Relaxed point defects in Sr4Zr2TiO8Se2 (Pc)

Each is one defect in a periodic cell, named by the atoms that it adds and removes. Nearby atoms may have rearranged, and its site needn't be the most stable one. Unless it was free, the lattice is the bulk crystal's, which may come from another functional.

Sr in place of one Zr atom (O64Se16Sr33Ti8Zr15, charge -2), relaxed in r2SCAN:
136
Lattice="-2.0763 0 11.5705 -1.0381 -11.7162 5.7852 16.2708 0 -0.0614" pbc="T T T"
O 3.897 -0.302 0.928
Sr 14.085 -1.446 1.161
O 11.849 -2.593 1.823
Sr 1.56 -1.418 1.871
Sr 5.701 -1.443 2.482
Se 6.32 -4.371 2.585
O 15.693 -0.028 2.642
O -0.343 -3.049 2.945
Se 8.918 -1.392 3.049
Sr 9.567 -4.341 3.174
O 3.365 -2.657 3.256
Zr 11.625 -7.326 3.584
Zr 11.624 -1.455 3.579
O 13.676 -7.533 3.787
O 3.343 -5.582 3.808
O 13.68 -1.663 3.809
Sr 13.596 -4.343 4.045
Ti 15.451 -7.329 4.476
O 1.099 -7.149 4.51
Ti -0.799 -1.46 4.513
O 1.126 -1.274 4.52
O 11.386 -9.117 4.608
O 11.342 -3.198 4.639
Sr 1.035 -4.456 4.779
Zr 3.075 -7.332 5.021
Zr 3.095 -1.468 5.018
O 11.467 -6.131 5.286
O 11.444 -0.354 5.335
Sr 5.172 -10.289 5.379
Sr 5.165 -4.422 5.369
Se 5.771 -7.357 5.473
Se 5.805 -1.5 5.479
O 15.154 -5.859 5.555
O -0.896 -8.654 5.817
O -0.855 -2.777 5.803
Se 8.388 -10.326 5.922
Se 8.412 -4.437 5.944
O 2.831 -9.066 6.144
Sr 8.939 -7.38 6.07
O 2.837 -3.204 6.14
Sr 9.038 -1.496 6.054
Zr 11.112 -10.23 6.438
Zr 11.131 -4.352 6.458
O 13.193 -4.094 6.611
O 13.174 -10.063 6.695
O 2.803 -6.133 6.694
O 2.846 -0.281 6.709
Sr 13.084 -1.464 6.942
Sr 13.045 -7.353 6.983
O 0.611 -10.491 7.347
O 10.818 -8.503 7.307
Ti 14.93 -4.357 7.347
Ti -1.309 -10.264 7.409
O 0.587 -4.541 7.416
O 10.825 -2.571 7.527
Sr 0.496 -7.24 7.685
Sr 0.517 -1.399 7.665
Zr 2.561 -10.257 7.906
Zr 2.565 -4.38 7.911
O 10.953 -11.441 8.15
O 11.044 -5.327 8.159
Sr 4.606 -7.29 8.268
Sr 4.656 -1.428 8.27
Se 5.255 -10.221 8.374
O 14.623 -5.81 8.434
Se 5.263 -4.35 8.36
O 14.642 -0.003 8.443
O -1.288 -8.973 8.703
O -1.413 -3.032 8.699
Se 7.617 -7.264 8.809
Se 7.875 -1.435 8.833
Sr 8.495 -4.367 8.948
Sr 8.439 -10.177 8.95
O 2.282 -8.532 9.042
O 2.317 -2.651 9.036
Sr 10.491 -7.306 9.343
Zr 10.587 -1.49 9.333
O 12.814 -7.693 9.527
O 2.315 -11.434 9.601
O 2.323 -5.582 9.592
O 12.632 -1.709 9.579
Sr 12.537 -10.229 9.845
Sr 12.554 -4.364 9.887
Ti 14.419 -1.484 10.234
O 0.081 -7.122 10.301
O 0.076 -1.298 10.316
Ti -1.856 -7.358 10.356
O 10.253 -9.36 10.482
O 10.289 -3.214 10.49
Sr 0.008 -10.325 10.569
Sr -0.015 -4.465 10.557
Zr 2.039 -7.331 10.806
Zr 2.056 -1.476 10.808
O 10.405 -0.301 11.027
Sr 4.129 -10.284 11.169
Sr 4.139 -4.427 11.157
O 14.124 -11.706 11.326
Se 4.742 -7.36 11.277
Se 4.769 -1.507 11.264
O 14.101 -0.016 11.307
O 10.437 -6.089 11.358
O 14.078 -5.868 11.374
O -1.928 -2.811 11.584
O -1.891 -8.681 11.665
Se 7.358 -4.436 11.745
Se 7.327 -10.302 11.756
Sr 7.99 -7.357 11.835
Sr 8.024 -1.509 11.843
O 1.791 -9.062 11.941
O 1.801 -3.217 11.925
Zr 10.056 -10.247 12.232
Zr 10.067 -4.383 12.285
O 12.114 -10.054 12.52
O 1.778 -6.144 12.497
O 12.113 -4.073 12.55
Sr 12.044 -7.355 12.764
O -0.439 -10.455 13.226
Ti -2.363 -10.234 13.204
O -0.449 -4.543 13.201
Ti 13.891 -4.363 13.155
O 9.785 -8.495 13.364
Sr -0.526 -7.239 13.464
Zr 1.533 -10.248 13.704
Zr 1.53 -4.388 13.694
O 9.874 -11.461 13.988
Sr 3.593 -7.295 14.054
O 9.842 -5.523 14.056
Se 4.243 -10.212 14.166
O 13.587 -5.836 14.237
O -2.448 -8.925 14.504
Se 6.851 -7.28 14.63
Sr 7.503 -10.23 14.735
O 1.263 -8.516 14.825
O 1.285 -11.44 15.395
Sr 11.516 -10.242 15.594
Sr -1.04 -10.328 16.329

Sr in place of one Ti atom (O64Se16Sr33Ti7Zr16, charge -2), relaxed in r2SCAN:
136
Lattice="-2.0763 0 11.5705 -1.0381 -11.7162 5.7852 16.2708 0 -0.0614" pbc="T T T"
O 3.977 -0.291 0.944
Sr 14.136 -1.529 1.132
O 11.788 -2.666 1.814
Sr 1.576 -1.516 1.873
Sr 5.728 -1.427 2.497
Se 6.372 -4.36 2.6
O 15.711 -0.14 2.557
O -0.44 -3.04 2.996
Sr 9.532 -4.354 3.143
Se 8.892 -1.406 3.052
O 3.471 -2.653 3.297
Zr 11.596 -7.327 3.578
Zr 11.588 -1.499 3.551
O 13.643 -7.476 3.818
O 3.362 -5.595 3.82
O 13.616 -1.637 3.826
Sr 13.626 -4.349 3.952
Ti -0.78 -1.566 4.446
O 1.11 -7.197 4.516
O 1.152 -1.362 4.513
Ti -0.816 -7.311 4.551
O 11.369 -9.065 4.713
Sr 1.071 -4.428 4.712
O 11.268 -3.209 4.667
Zr 3.128 -1.49 5.02
Zr 3.097 -7.321 5.053
O 11.411 -6.13 5.263
O 11.415 -0.276 5.269
Sr 5.18 -10.286 5.399
O 15.214 -5.739 5.434
Sr 5.176 -4.395 5.363
Se 5.782 -7.345 5.521
Se 5.827 -1.465 5.502
O 15.206 -0.05 5.48
O -0.87 -2.817 5.806
Se 8.362 -10.342 5.904
O -0.969 -8.52 5.922
Se 8.411 -4.444 5.934
Sr 8.907 -7.387 6.047
Sr 9.027 -1.517 6.061
O 2.833 -9.049 6.176
O 2.883 -3.203 6.159
Zr 11.127 -4.385 6.445
Zr 11.078 -10.248 6.472
O 13.132 -4.078 6.56
O 2.803 -6.13 6.706
O 2.822 -0.242 6.685
O 13.102 -10.057 6.812
Sr 12.986 -7.426 6.869
Sr 13.121 -1.45 6.91
Ti 14.931 -4.362 7.244
O 0.636 -10.551 7.282
Ti -1.286 -10.342 7.387
O 10.592 -8.534 7.493
O 0.602 -4.544 7.51
O 10.815 -2.678 7.614
Sr 0.547 -7.221 7.668
Sr 0.479 -1.421 7.677
Zr 2.553 -10.261 7.916
Zr 2.602 -4.38 7.937
O 10.844 -11.451 8.166
O 14.505 -5.871 8.15
O 10.97 -5.601 8.152
Sr 4.615 -7.235 8.34
Se 5.359 -4.304 8.324
Sr 4.635 -1.417 8.279
Se 5.274 -10.188 8.396
O 14.62 -0.138 8.477
O -1.492 -3.097 8.668
O -1.185 -9.169 8.756
Se 7.819 -7.246 8.845
Se 7.862 -1.433 8.836
Sr 8.451 -10.191 8.924
Sr 8.518 -4.346 8.93
O 2.307 -8.554 9.084
O 2.323 -2.657 9.063
O 12.397 -7.945 9.348
Zr 10.559 -7.363 9.32
Zr 10.551 -1.45 9.349
O 2.302 -11.44 9.609
O 2.688 -5.612 9.562
O 12.571 -1.615 9.591
Sr 12.531 -10.388 9.817
Sr 12.577 -4.2 9.789
Sr 14.436 -7.318 10.142
O 0.362 -6.701 10.187
Ti 14.399 -1.306 10.181
O 0.087 -1.324 10.368
O 10.165 -9.067 10.531
O 10.306 -3.205 10.497
Sr 0.02 -10.463 10.631
Sr -0.045 -4.24 10.557
Zr 2.091 -7.278 10.813
Zr 2.093 -1.458 10.829
O 10.484 -6.134 11.055
O 10.341 -0.277 11.059
Sr 4.087 -10.266 11.163
Sr 4.258 -4.437 11.151
Se 4.827 -7.388 11.344
Se 4.81 -1.51 11.274
O 14.065 -5.374 11.443
O -2.017 -2.598 11.607
Se 7.324 -10.331 11.734
Se 7.384 -4.472 11.71
Sr 7.999 -7.404 11.836
Sr 7.974 -1.524 11.839
O 1.682 -9.02 11.977
O -1.925 -8.796 12.045
O 1.833 -3.205 11.954
Zr 10.029 -10.264 12.227
Zr 10.072 -4.403 12.233
O 12.049 -10.153 12.586
O 1.839 -6.142 12.574
O 12.023 -4.095 12.657
Sr 12.015 -7.398 12.792
Ti 13.895 -4.452 13.063
Ti -2.355 -10.16 13.249
O -0.424 -4.393 13.337
O 9.786 -8.539 13.411
O -0.46 -10.544 13.452
Sr -0.437 -7.237 13.521
Zr 1.535 -10.25 13.724
Zr 1.584 -4.386 13.694
O 9.846 -5.622 13.925
O 9.767 -11.451 13.954
Sr 3.616 -7.288 14.087
Se 4.247 -10.208 14.163
O 13.62 -5.922 14.163
Se 6.845 -7.288 14.622
Sr 7.463 -10.228 14.726
O -2.571 -9.025 14.69
O 1.288 -8.529 14.873
O 1.364 -11.454 15.433
Sr 11.496 -10.204 15.538
Sr -0.983 -10.303 16.309
O 13.034 -11.549 17.015

Zr in place of one O atom (O63Se16Sr32Ti8Zr17, charge +4), loosely relaxed in r2SCAN:
136
Lattice="-2.0763 0 11.5705 -1.0381 -11.7162 5.7852 16.2708 0 -0.0614" pbc="T T T"
O 3.834 -0.196 0.868
Sr 14.139 -1.391 1.182
O 11.87 -2.651 1.76
Sr 1.645 -1.207 1.965
Sr 5.671 -1.438 2.494
Se 6.297 -4.35 2.622
O -0.293 -2.703 2.785
O -0.472 -5.484 3.008
Se 8.91 -1.474 3.082
Sr 9.468 -4.418 3.169
O 3.313 -2.681 3.295
Zr 11.528 -7.371 3.617
Zr 11.564 -1.537 3.575
O 3.25 -5.598 3.759
O 13.676 -1.629 3.772
O 13.583 -7.266 4.091
Sr 13.605 -4.355 4.187
O 11.333 -9.118 4.643
Ti -0.768 -7.389 4.612
O 1.11 -7.318 4.576
Ti -0.776 -1.597 4.6
O 1.089 -1.33 4.625
O 11.369 -3.251 4.68
Sr 1.128 -4.54 4.874
Zr 3.152 -7.331 4.98
Zr 3.101 -1.472 5.047
O 11.229 -6.144 5.241
O 11.446 -0.263 5.199
Sr 5.177 -10.259 5.395
Sr 5.152 -4.393 5.392
Se 5.806 -7.321 5.47
Se 5.793 -1.461 5.492
O -0.954 -8.917 5.577
O -0.928 -3.077 5.685
O 15.137 -0.267 5.756
O -0.981 -6.078 5.89
Se 8.381 -10.298 5.962
Sr 8.862 -7.353 5.972
Se 8.381 -4.419 5.954
Sr 8.939 -1.493 6.067
O 2.893 -8.993 6.207
O 2.855 -3.163 6.22
Zr 11.074 -10.281 6.419
Zr 11.065 -4.38 6.446
O 2.818 -6.052 6.63
O 13.115 -10.13 6.716
O 13.14 -4.376 6.656
O 2.751 -0.226 6.687
Sr 13.083 -7.289 6.754
Sr 13.083 -1.468 7.021
Ti -1.299 -10.156 7.347
O 0.61 -10.273 7.401
Ti -1.315 -4.365 7.408
O 10.826 -8.469 7.467
Sr 0.744 -7.259 7.545
O 0.573 -4.526 7.545
O 10.834 -2.663 7.57
Sr 0.574 -1.361 7.713
Zr 2.622 -10.202 7.942
Zr 2.612 -4.367 7.943
O 10.836 -11.533 8.067
O 10.962 -5.593 8.16
O -1.388 -8.537 8.334
Sr 4.643 -7.296 8.26
Sr 4.64 -1.439 8.273
Se 5.3 -10.231 8.404
Se 5.28 -4.368 8.403
O -1.484 -2.947 8.542
O 14.715 -11.443 8.573
O 14.582 -5.767 8.664
Sr 8.486 -10.285 8.94
Se 7.866 -7.307 8.87
Sr 8.37 -4.336 8.922
Se 7.9 -1.426 8.853
O 2.343 -8.506 9.087
Zr 10.449 -7.308 9.068
O 2.313 -2.678 9.097
Zr 10.593 -1.532 9.358
O 2.25 -11.482 9.538
O 2.282 -5.628 9.577
O 12.635 -1.603 9.596
Sr 12.575 -10.761 9.708
Ti -1.659 -7.348 9.882
Sr 12.57 -4.489 9.925
O 0.035 -1.412 10.329
O 10.539 -9.064 10.4
Ti -1.86 -1.518 10.377
Sr 0.142 -4.337 10.477
O 10.354 -3.292 10.455
Sr 0.023 -10.36 10.578
O 0.03 -7.21 10.561
O 14.057 -8.987 10.807
Zr 2.138 -7.319 10.85
Zr 2.071 -1.449 10.821
O 10.798 -6.402 11.031
O 10.403 -0.27 10.999
Sr 4.151 -10.253 11.179
Zr 12.249 -8.104 11.177
Sr 4.148 -4.408 11.202
Se 4.817 -7.336 11.257
O 13.625 -6.495 11.271
Se 4.753 -1.472 11.274
O -2.021 -2.988 11.488
O 14.121 -0.152 11.519
Se 7.45 -10.254 11.739
Se 7.42 -4.461 11.732
O 1.875 -9.061 11.942
Sr 8.118 -7.34 11.864
Sr 7.891 -1.485 11.854
O 1.831 -3.16 11.97
Zr 10.072 -10.292 12.29
O 12.157 -10.07 12.266
Zr 10.056 -4.291 12.268
O 1.859 -6.105 12.495
O 12.128 -4.229 12.624
O -0.472 -4.601 13.026
O -0.519 -10.148 13.126
Ti 13.872 -10.176 13.174
Ti -2.289 -4.125 13.278
O 9.993 -8.508 13.383
Sr -0.472 -7.21 13.407
Sr 11.983 -6.638 13.432
Zr 1.541 -10.208 13.678
Zr 1.523 -4.369 13.686
O 9.969 -11.507 13.886
O 9.815 -5.613 13.896
Sr 3.652 -7.288 14.037
O 13.624 -8.611 14.146
Se 4.219 -10.24 14.166
O 13.581 -11.478 14.4
Se 6.836 -7.331 14.549
Sr 7.347 -10.256 14.746
O 1.312 -8.499 14.828
O 1.156 -11.459 15.31
Sr 11.504 -10.318 15.67
Sr -0.952 -10.329 16.401

Zr in place of one O atom (O63Se16Sr32Ti8Zr17, charge +6), relaxed in r2SCAN:
136
Lattice="-2.0763 0 11.5705 -1.0381 -11.7162 5.7852 16.2708 0 -0.0614" pbc="T T T"
O 3.755 -0.165 0.85
Sr 14.136 -1.363 1.114
O 11.901 -2.649 1.772
Sr 1.67 -1.189 1.998
Sr 5.67 -1.472 2.494
Se 6.28 -4.398 2.627
O -0.356 -2.587 2.792
O -0.46 -5.343 3.074
Se 8.866 -1.539 3.052
Sr 9.431 -4.453 3.188
O 3.332 -2.707 3.341
Zr 11.522 -1.538 3.553
Zr 11.579 -7.3 3.662
O 3.173 -5.596 3.77
O 13.643 -1.522 3.86
O 13.645 -7.087 4.098
Sr 13.642 -4.203 4.172
O 1.052 -7.514 4.373
O 11.456 -9.096 4.629
Ti -0.741 -1.527 4.592
O 1.122 -1.412 4.629
Ti -0.769 -7.291 4.715
O 11.382 -3.258 4.705
Sr 1.152 -4.433 4.914
Zr 3.096 -7.325 4.969
Zr 3.141 -1.464 5.063
O 11.183 -6.176 5.235
O 11.228 -0.305 5.166
Sr 5.182 -10.215 5.379
Sr 5.15 -4.364 5.389
O 15.221 -8.887 5.486
Se 5.764 -7.272 5.483
Se 5.805 -1.439 5.497
O -0.966 -2.968 5.696
Sr 8.822 -7.313 5.947
O -0.946 -0.17 5.885
Se 8.384 -10.219 5.959
O -0.814 -6.062 6.026
Se 8.412 -4.407 6.002
Sr 8.894 -1.472 6.041
O 2.899 -8.957 6.239
O 2.879 -3.129 6.282
Zr 11.074 -10.261 6.407
Zr 11.094 -4.363 6.471
O 2.644 -6.036 6.596
O 13.181 -4.5 6.593
O 13.116 -10.36 6.725
Sr 13.064 -7.206 6.727
O 2.708 -0.21 6.675
Sr 13.114 -1.458 6.971
Ti -1.295 -10.167 7.339
O 0.598 -10.107 7.456
Ti -1.34 -4.388 7.492
O 11.013 -8.507 7.593
O 0.54 -4.277 7.625
O 10.952 -2.686 7.609
Sr 0.733 -7.296 7.708
Sr 0.651 -1.532 7.689
Zr 2.637 -10.199 7.944
O 10.734 -11.552 8.032
Zr 2.607 -4.389 7.965
O 14.687 -8.522 8.247
O 11.11 -5.682 8.165
Sr 4.614 -7.344 8.257
Sr 4.67 -1.482 8.293
Se 5.31 -10.253 8.389
Se 5.259 -4.441 8.401
O 14.592 -2.963 8.521
O -1.469 -11.425 8.671
O 14.619 -5.785 8.732
Se 7.884 -1.463 8.836
Sr 8.442 -10.363 8.916
Se 7.917 -7.338 8.872
Sr 8.272 -4.326 8.938
O 2.394 -8.534 9.144
Zr 10.429 -7.295 9.16
O 2.417 -2.714 9.166
Zr 10.57 -1.531 9.374
O 2.231 -11.498 9.525
Sr 12.563 -10.728 9.505
O 2.156 -5.687 9.54
O 12.61 -1.416 9.685
Ti -1.688 -7.452 9.94
Sr 12.592 -4.444 9.929
O 10.795 -9.072 10.316
O 0.061 -1.536 10.251
O 10.351 -3.302 10.439
Ti -1.828 -1.491 10.376
Sr 0.165 -4.267 10.509
Sr 0.104 -10.366 10.589
O -0.027 -7.414 10.587
O 13.897 -9.082 10.697
Zr 2.084 -1.433 10.828
Zr 2.172 -7.331 10.891
O 10.687 -6.434 11.045
O 10.28 -0.275 10.989
O 13.373 -6.655 11.092
Sr 4.186 -10.22 11.182
Sr 4.148 -4.352 11.214
Se 4.819 -7.281 11.256
Se 4.755 -1.426 11.29
O -2.038 -2.93 11.507
Zr 12.189 -8.382 11.628
O -1.992 -0.105 11.597
Se 7.451 -10.163 11.739
Se 7.406 -4.429 11.748
Sr 7.886 -1.426 11.844
Sr 8.204 -7.283 11.902
O 1.936 -9.055 11.978
O 1.849 -3.128 12.023
O 12.127 -10.485 12.154
Zr 10.023 -4.265 12.245
Zr 10.022 -10.419 12.274
O 1.794 -6.103 12.485
O 12.146 -4.175 12.59
Ti -2.317 -10.391 13.036
O -0.499 -4.546 13.019
O -0.488 -10.012 13.15
O 10.416 -8.526 13.118
Ti -2.281 -4.02 13.307
O 13.39 -8.586 13.422
Sr -0.457 -7.3 13.421
Sr 12.023 -6.419 13.426
Zr 1.564 -10.225 13.701
Zr 1.504 -4.377 13.704
O 9.841 -11.493 13.909
O 9.782 -5.631 13.861
Sr 3.668 -7.329 14.051
Se 4.241 -10.273 14.17
O 13.662 -11.444 14.408
Se 6.911 -7.388 14.538
Sr 7.34 -10.31 14.761
O 1.382 -8.505 14.858
O 1.147 -11.459 15.322
Sr 11.536 -10.384 15.636
Sr -0.951 -10.303 16.412

Zr in place of one O atom (O63Se16Sr32Ti8Zr17, charge +5, atomic moments summing to 0.6 μB), loosely relaxed in r2SCAN:
136
Lattice="-2.0763 0 11.5705 -1.0381 -11.7162 5.7852 16.2708 0 -0.0614" pbc="T T T"
O 3.762 -0.177 0.845
Sr 14.148 -1.352 1.127
O 11.884 -2.629 1.768
Sr 1.657 -1.174 1.998
Sr 5.667 -1.466 2.489
Se 6.286 -4.397 2.617
O -0.35 -2.591 2.775
O -0.462 -5.34 3.081
Se 8.867 -1.53 3.055
Sr 9.446 -4.45 3.184
O 3.342 -2.695 3.329
Zr 11.587 -7.33 3.64
Zr 11.519 -1.526 3.567
O 3.191 -5.586 3.778
O 13.641 -1.52 3.847
O 13.648 -7.106 4.11
Sr 13.634 -4.214 4.161
O 1.047 -7.502 4.36
O 11.442 -9.113 4.623
Ti -0.749 -1.522 4.587
O 1.118 -1.401 4.625
Ti -0.775 -7.306 4.725
O 11.381 -3.261 4.692
Sr 1.143 -4.443 4.914
Zr 3.082 -7.329 4.965
Zr 3.132 -1.455 5.059
O 11.196 -6.182 5.227
O 11.231 -0.316 5.188
Sr 5.174 -10.214 5.377
Sr 5.148 -4.372 5.384
O 15.233 -8.912 5.487
Se 5.762 -7.279 5.483
Se 5.801 -1.441 5.494
O -0.962 -2.979 5.683
O -0.973 -0.175 5.871
Se 8.375 -10.229 5.955
Sr 8.852 -7.318 5.974
O -0.82 -6.08 6.038
Se 8.407 -4.41 5.987
Sr 8.913 -1.474 6.048
O 2.897 -8.979 6.21
O 2.875 -3.138 6.264
Zr 11.072 -10.276 6.397
Zr 11.092 -4.371 6.461
O 2.633 -6.044 6.595
O 13.179 -4.492 6.584
O 13.112 -10.364 6.715
O 2.718 -0.219 6.681
Sr 13.062 -7.206 6.767
Sr 13.09 -1.427 6.97
Ti -1.302 -10.138 7.351
Ti 14.919 -4.372 7.426
O 0.603 -10.132 7.457
O 10.982 -8.523 7.562
O 0.533 -4.294 7.633
O 10.929 -2.686 7.593
Sr 0.633 -1.51 7.689
Sr 0.71 -7.274 7.755
Zr 2.638 -10.192 7.935
O 10.736 -11.543 8.045
Zr 2.606 -4.385 7.958
O 14.7 -8.542 8.246
O 11.085 -5.668 8.153
Sr 4.649 -7.343 8.268
Sr 4.664 -1.478 8.284
Se 5.314 -10.258 8.378
Se 5.262 -4.431 8.392
O 14.596 -2.939 8.501
O -1.484 -11.428 8.671
O 14.587 -5.764 8.74
Se 7.881 -1.47 8.84
Sr 8.464 -10.34 8.93
Se 7.945 -7.337 8.893
Sr 8.312 -4.347 8.932
O 2.426 -8.524 9.123
O 2.42 -2.703 9.144
Zr 10.514 -7.322 9.161
Zr 10.574 -1.54 9.368
O 2.235 -11.492 9.523
Sr 12.562 -10.71 9.507
O 2.181 -5.672 9.545
O 12.607 -1.423 9.668
Ti -1.73 -7.397 9.981
Sr 12.584 -4.497 9.974
O 0.062 -1.554 10.249
O 10.673 -9.117 10.386
O 10.357 -3.317 10.439
Ti -1.834 -1.518 10.361
O 0.015 -7.431 10.487
Sr 0.158 -4.286 10.519
Sr 0.08 -10.33 10.564
O 13.939 -9.081 10.742
Zr 2.079 -1.441 10.821
Zr 2.162 -7.331 10.885
O 10.274 -0.296 10.992
O 10.817 -6.452 11.059
Sr 4.185 -10.22 11.171
Sr 4.149 -4.356 11.2
Se 4.82 -7.283 11.27
O 13.622 -6.578 11.332
Se 4.752 -1.423 11.28
Zr 12.21 -8.341 11.531
O -2.048 -2.97 11.48
O -1.995 -0.143 11.581
Se 7.427 -10.174 11.743
Se 7.411 -4.437 11.743
Sr 7.877 -1.437 11.846
Sr 8.219 -7.299 11.9
O 1.94 -9.064 11.96
O 1.862 -3.142 12.007
O 12.112 -10.441 12.156
Zr 10.018 -10.375 12.275
Zr 10.03 -4.249 12.268
O 1.777 -6.107 12.478
O 12.128 -4.163 12.619
Ti -2.336 -10.352 13.03
O -0.486 -4.523 13.04
O -0.49 -10.011 13.127
O 10.317 -8.504 13.203
Ti -2.283 -4.036 13.304
O 13.382 -8.582 13.442
Sr -0.525 -7.276 13.383
Sr 12.027 -6.447 13.43
Zr 1.546 -10.214 13.69
Zr 1.507 -4.373 13.707
O 9.848 -11.501 13.904
O 9.783 -5.616 13.868
Sr 3.655 -7.324 14.057
Se 4.233 -10.268 14.169
O 13.66 -11.434 14.394
Se 6.901 -7.389 14.544
Sr 7.341 -10.312 14.758
O 1.377 -8.497 14.844
O 1.133 -11.46 15.311
Sr 11.538 -10.391 15.627
Sr -0.966 -10.322 16.411

Zr in place of one Se atom (O64Se15Sr32Ti8Zr17, charge +4), loosely relaxed in r2SCAN:
136
Lattice="-2.0763 0 11.5705 -1.0381 -11.7162 5.7852 16.2708 0 -0.0614" pbc="T T T"
O 4.101 -0.201 0.913
Sr 14.115 -1.513 1.157
O 11.835 -2.665 1.821
Sr 1.508 -1.52 1.875
Sr 5.836 -1.34 2.52
Se 6.369 -4.306 2.57
O -0.344 -3.075 2.903
Sr 9.484 -4.336 3.145
Se 8.935 -1.368 3.063
O 3.33 -2.721 3.295
Zr 11.627 -7.326 3.584
Zr 11.644 -1.491 3.575
O 3.541 -5.658 3.763
O 13.681 -1.691 3.826
O 13.657 -7.485 3.912
Sr 13.642 -4.385 4.05
O 1.135 -7.231 4.33
Ti -0.802 -7.34 4.509
Ti -0.787 -1.474 4.532
O 1.15 -1.286 4.503
O 11.319 -3.206 4.699
O 11.306 -9.016 4.763
Sr 1.071 -4.439 4.782
Zr 3.022 -7.311 4.893
Zr 3.135 -1.462 5.01
O 11.436 -0.234 5.236
O 11.432 -6.123 5.275
Sr 5.162 -10.285 5.397
Sr 5.221 -4.403 5.351
Se 5.857 -1.495 5.501
O 15.21 -0.023 5.589
O -0.987 -5.892 5.662
O -0.828 -8.679 5.786
O -0.889 -2.816 5.796
Se 5.888 -7.351 5.891
Se 8.398 -10.284 5.996
Sr 9.2 -7.375 6.03
Se 8.405 -4.492 5.988
Sr 8.997 -1.507 6.062
O 2.969 -3.159 6.21
O 2.813 -8.944 6.264
Zr 11.104 -4.363 6.432
Zr 11.106 -10.27 6.464
O 2.577 -5.959 6.469
O 13.154 -4.198 6.646
O 13.148 -9.985 6.707
O 2.823 -0.246 6.682
Sr 13.073 -7.338 6.892
Sr 13.09 -1.449 6.957
Ti 14.918 -10.281 7.349
O 0.584 -10.622 7.378
Ti 14.9 -4.313 7.364
O 0.563 -4.34 7.516
O 10.834 -2.693 7.636
O 10.722 -8.556 7.663
Sr 0.312 -7.211 7.669
Sr 0.523 -1.365 7.681
Zr 2.459 -10.337 7.89
Zr 2.499 -4.311 7.877
Sr 3.625 -7.341 8.057
O 10.89 -5.627 8.129
O 10.967 -11.463 8.171
Sr 4.764 -1.501 8.271
Se 5.466 -9.819 8.425
Se 5.426 -4.757 8.385
O 14.584 -11.713 8.459
O 14.638 -5.801 8.47
Zr 6.397 -7.276 8.584
O -1.34 -8.925 8.674
O -1.514 -2.993 8.689
Se 7.897 -1.474 8.849
Sr 8.726 -10.234 8.986
Sr 8.734 -4.359 8.986
O 1.995 -8.685 9.135
O 2.478 -2.668 9.091
Zr 10.677 -7.327 9.356
O 2.31 -5.714 9.443
Zr 10.591 -1.453 9.365
O 12.651 -7.57 9.503
O 2.512 -11.496 9.572
O 12.626 -1.616 9.582
Sr 12.608 -10.274 9.852
Sr 12.57 -4.307 9.856
Ti 14.411 -1.454 10.247
Ti 14.383 -7.308 10.273
O 0.091 -1.339 10.358
O 0.023 -7.078 10.485
O 10.364 -3.166 10.531
Sr 0.045 -10.297 10.56
O 10.261 -8.96 10.555
Sr -0.056 -4.385 10.56
Zr 1.969 -7.331 10.845
Zr 2.095 -1.459 10.816
Se 4.966 -7.361 10.906
O 10.378 -6.08 10.991
O 10.412 -0.233 11.052
Sr 4.208 -10.285 11.198
Sr 4.112 -4.432 11.156
Se 4.807 -1.509 11.258
O 14.075 -0.005 11.342
O 14.007 -5.884 11.368
O -1.998 -8.67 11.56
O -1.963 -2.823 11.564
Se 7.397 -10.251 11.711
Se 7.388 -4.505 11.672
Sr 7.93 -1.526 11.842
Sr 8.226 -7.367 11.892
O 1.78 -3.19 11.936
O 1.892 -9.017 11.988
Zr 10.079 -10.269 12.272
Zr 10.078 -4.366 12.272
O 12.121 -10.118 12.442
O 2.021 -6.097 12.445
O 12.107 -4.19 12.527
Sr 12.05 -7.353 12.773
Ti 13.901 -10.238 13.131
O -0.427 -10.269 13.23
O -0.418 -4.648 13.184
Ti -2.367 -4.429 13.213
Sr -0.536 -7.334 13.38
O 9.869 -8.552 13.456
Zr 1.581 -10.276 13.708
Zr 1.573 -4.368 13.678
O 9.88 -11.463 13.94
O 9.898 -5.644 13.91
Sr 3.694 -7.272 14.096
Se 4.279 -10.235 14.191
O 13.657 -11.693 14.257
O 13.569 -5.863 14.258
O -2.562 -8.895 14.444
Se 6.847 -7.277 14.592
Sr 7.423 -10.228 14.75
O 1.447 -8.523 14.884
O 1.236 -11.441 15.377
Sr 11.506 -10.221 15.626
Sr -1.078 -10.321 16.295
